Crystal record: In2P2TiO8 (P-3)

In2P2TiO8 was built from In2P2ZrO8 (P-3; itself a constructed crystal) by replacing Zr by Ti.

How was it computed?
VASP relaxed the cell in rev-vdW-DF2, with PBE PAW potentials (O, P, Ti_sv, In_d), a 520 eV cutoff, Gaussian smearing of 0.02 eV. That geometry also served for the hybrid HSE06 (VASP), local-orbital LDA+U (SIESTA; U = 3.5 eV on Ti 3d) and rMS-RPBEl (VASP).

Computing times, on virtual CPUs of a shared AMD EPYC server
Method | k-points | One run
rev-vdW-DF2 (VASP) | 5×5×3 | not given
LDA+U (SIESTA) | 5×5×3 | 73 s on 4 CPUs
rMS-RPBEl (VASP) | 5×5×3 | not given
HSE06 (VASP) | 3×3×2 | not given
DD-PBE0 (VASP) | 3×3×2 | not given
One run is the wall time to compute the 13-atom cell from scratch, at fixed geometry with those k-points, plus any analysis of its bands, orbitals and charges, which differs between methods. One run of DD-PBE0 (VASP) leaves out the run for its permittivity.

A machine-learned potential finds that this structure, once disturbed, distorts and gains at least 50 meV per atom. The formation energy's elemental references include orthorhombic P. rMS-RPBEl is a regularised meta-GGA “made simple”, meant for molecules on metals. rMS-RPBEl typically makes a semiconductor's gap 0.8 eV too narrow.

Where are the atoms?
The crystal is trigonal, P-3 (No. 147), with a = 4.978 Å, c = 9.506 Å. Its sites are O 2d (2/3, 1/3, 0.335), 6g (0.3491, 0.2811, 0.119); P 2d (2/3, 1/3, 0.173); Ti 1a (0, 0, 0); In 2d (1/3, 2/3, 0.354). Ti has 6 O at 1.96 Å; In has 7 O at 2.88 to 2.97 Å; P has 4 O at 1.53 to 1.56 Å.

What does the calculation predict?
Band gap (eV): rev-vdW-DF2 gives 2.06, HSE06 gives 3.02, LDA+U gives 2.46, rMS-RPBEl gives 2.29
Formation energy (eV/atom): rev-vdW-DF2 gives −2.244
Volume per atom (Å³): rev-vdW-DF2 gives 15.69
Harmonic-mean electron mass (m_e): rMS-RPBEl gives 3.239

In rev-vdW-DF2 the gap is nearly direct; the valence edge is mainly O p and In s; the conduction edge is mainly Ti d. r2SCAN+rVV10 in the program VASP has no result, as its relaxation didn't settle in 14 steps.